Relaxed structures: R-3m KLuS2(0001) on R-3c Al2O3(0001)

4 cells of KLuS2(0001) on 3 of Al2O3(0001), with [11-20] along [10-10]; the film is strained by +4.7% and +4.7% in the plane and −3.2% along its normal. The learned potential PET-MAD placed the film on the substrate, for up to three pairs of terminations. DFT then relaxed up to 6 Å on each side of the interface, with the rest of the substrate held and the rest of the film rigid, and the same atoms of each slab alone.

The interface (48 Al, 12 K, 12 Lu, 72 O and 24 S atoms), relaxed in r2SCAN+rVV10:
168
Lattice="0 8.2256 0 -7.1236 -4.1128 0 0 0 51.2" pbc="T T F"
Al -2.374 -1.37 6.803
Al -4.748 2.742 6.803
Al 0.001 2.742 6.803
O -6.32 -2.845 6.996
O -4.053 -1.332 6.995
O -6.249 0.062 6.995
O -1.5 0.062 6.995
O -3.945 1.268 6.996
O -6.427 2.781 6.995
O -1.678 2.781 6.995
O -3.874 4.175 6.995
O -1.571 5.381 6.996
Al -2.374 1.37 7.878
Al -4.749 5.483 7.878
Al 0 5.483 7.878
Al -4.749 0 8.142
Al 0 0 8.142
Al -2.374 4.112 8.142
O -5.489 -1.463 9.142
O -3.112 0.089 9.142
O -5.646 1.371 9.143
O -0.896 1.371 9.143
O -3.115 2.649 9.142
O -5.486 4.202 9.142
O -0.737 4.202 9.142
O -3.271 5.484 9.143
O -0.74 6.762 9.142
Al -4.749 2.741 10.017
Al 0 2.741 10.017
Al -2.374 6.854 10.017
Al -4.749 -2.742 10.474
Al -2.375 1.371 10.474
Al 0 5.484 10.474
O -6.396 -2.631 11.319
O -3.829 -1.371 11.319
O -6.396 -0.111 11.319
O -1.647 -0.111 11.319
O -4.022 1.482 11.319
O -6.203 2.742 11.319
O -1.454 2.742 11.319
O -4.022 4.001 11.319
O -1.647 5.595 11.319
Al -4.749 0 12.157
Al 0 0 12.157
Al -2.374 4.113 12.157
Al -2.374 -1.371 12.64
Al -4.749 2.742 12.64
Al 0 2.742 12.64
O -5.476 -1.259 13.478
O -3.295 0 13.478
O -5.476 1.26 13.478
O -0.727 1.259 13.478
O -3.102 2.853 13.478
O -5.669 4.113 13.478
O -0.92 4.113 13.478
O -3.102 5.372 13.478
O -0.727 6.966 13.478
Al -4.749 -2.742 14.316
Al -2.374 1.371 14.316
Al 0 5.484 14.316
Al -4.749 0 14.799
Al 0 0 14.799
Al -2.374 4.113 14.799
O -6.203 -2.742 15.637
O -4.022 -1.482 15.637
O -6.396 0.111 15.637
O -1.647 0.111 15.637
O -3.829 1.371 15.637
O -6.396 2.63 15.637
O -1.647 2.631 15.637
O -4.022 4.224 15.637
O -1.454 5.484 15.637
Al -2.374 -1.371 16.475
Al -4.749 2.742 16.475
Al 0 2.742 16.475
Al -4.749 -2.742 16.957
Al -2.374 1.371 16.957
Al 0 5.484 16.957
O -5.669 -1.371 17.796
O -3.102 -0.111 17.796
O -5.476 1.482 17.796
O -0.727 1.482 17.796
O -3.295 2.742 17.796
O -5.476 4.001 17.796
O -0.727 4.001 17.796
O -3.102 5.595 17.796
O -0.92 6.855 17.796
Al -4.766 -0.027 18.649
Al -0.014 0.029 18.667
Al -2.344 4.115 18.664
Al -4.746 2.741 18.976
Al -0.005 2.743 19.134
Al -2.366 6.853 19.152
O -6.388 -2.833 19.971
O -4.037 -1.26 19.957
O -6.218 -0.006 19.975
O -1.441 0.01 19.968
O -4.025 1.362 20.025
O -6.29 2.805 20.036
O -1.646 2.838 19.978
O -3.908 4.059 20.023
O -1.637 5.358 19.966
Al -4.754 -2.704 21.002
Al -2.344 1.368 21.035
Al -0.028 5.457 21.057
Al -4.739 -0.039 21.26
Al -0.033 0.008 21.307
Al -2.358 4.131 21.295
Al -4.774 2.739 21.484
O -3.136 0.037 22.092
O -5.596 1.319 22.07
O -3.136 2.711 22.101
O -5.532 4.199 22.055
O -3.199 5.505 22.093
O -0.734 6.811 22.122
O -5.456 -1.409 22.202
O -0.869 1.333 22.178
O -0.803 4.186 22.181
Al -0.001 2.741 22.55
Al -2.327 6.868 22.816
K -4.165 1.084 24.162
K -4.3 4.643 24.166
S -2.598 -1.281 25.268
S -6.546 -3.227 25.919
S -6.497 0.819 25.924
S -2.905 2.895 26.033
Lu -1.702 4.965 27.128
Lu -1.706 0.847 27.172
Lu -5.503 -1.216 27.284
Lu -5.348 2.892 27.283
S -4.105 5.031 28.544
S -4.105 0.764 28.556
S -0.617 7.009 28.591
S -0.6 2.896 28.65
K -6.513 -3.272 30.724
K -2.951 -1.215 30.724
K -6.513 0.841 30.724
K -2.951 2.897 30.724
S -5.326 -1.215 32.854
S -1.765 0.842 32.854
S -5.326 2.898 32.854
S -1.765 4.955 32.854
Lu -4.138 0.841 34.235
Lu -0.576 2.898 34.235
Lu -4.138 4.954 34.235
Lu -0.576 7.011 34.235
S -6.514 -3.272 35.615
S -2.952 -1.216 35.615
S -6.514 0.841 35.615
S -2.952 2.897 35.615
K -5.326 -1.215 37.745
K -1.764 0.841 37.745
K -5.326 2.898 37.745
K -1.764 4.954 37.745
S -4.155 0.841 39.836
S -0.561 2.897 39.835
S -4.155 4.954 39.836
S -0.561 7.01 39.835
Lu -2.926 -1.217 41.202
Lu -2.926 2.896 41.202
Lu -6.543 -3.277 41.255
Lu -6.543 0.835 41.255
S -5.312 -1.216 42.637
S -1.774 0.841 42.603
S -5.312 2.896 42.637
S -1.774 4.954 42.603
K -4.111 0.839 44.434
K -4.111 4.952 44.434

The strained slab of R-3m KLuS2(0001) alone (12 K, 12 Lu and 24 S atoms), relaxed in r2SCAN+rVV10:
48
Lattice="0 8.2256 0 -7.1236 -4.1128 0 0 0 33.6" pbc="T T F"
K -4.141 0.838 6.604
K -4.14 4.95 6.604
S -6.479 -3.274 8.423
S -2.936 -1.218 8.385
S -6.479 0.839 8.423
S -2.935 2.894 8.385
Lu -5.331 -1.22 9.808
Lu -1.705 0.836 9.755
Lu -5.332 2.894 9.808
Lu -1.704 4.949 9.756
S -4.096 0.837 11.159
S -0.571 2.893 11.159
S -4.096 4.95 11.159
S -0.571 7.006 11.159
K -6.488 -3.275 13.288
K -2.926 -1.219 13.288
K -6.488 0.838 13.288
K -2.926 2.894 13.288
S -5.301 -1.218 15.418
S -1.739 0.838 15.418
S -5.301 2.895 15.418
S -1.739 4.951 15.418
Lu -4.112 0.838 16.799
Lu -0.551 2.894 16.799
Lu -4.112 4.951 16.799
Lu -0.551 7.007 16.799
S -6.488 -3.276 18.178
S -2.926 -1.219 18.178
S -6.488 0.837 18.178
S -2.926 2.894 18.178
K -5.3 -1.219 20.309
K -1.739 0.838 20.309
K -5.3 2.894 20.309
K -1.739 4.95 20.309
S -4.129 0.838 22.4
S -0.536 2.894 22.399
S -4.129 4.95 22.4
S -0.536 7.006 22.399
Lu -6.517 -3.281 23.819
Lu -2.9 -1.221 23.766
Lu -6.517 0.832 23.819
Lu -2.9 2.892 23.766
S -5.286 -1.22 25.201
S -1.749 0.838 25.166
S -5.286 2.893 25.201
S -1.749 4.95 25.166
K -4.086 0.835 26.997
K -4.086 4.948 26.997
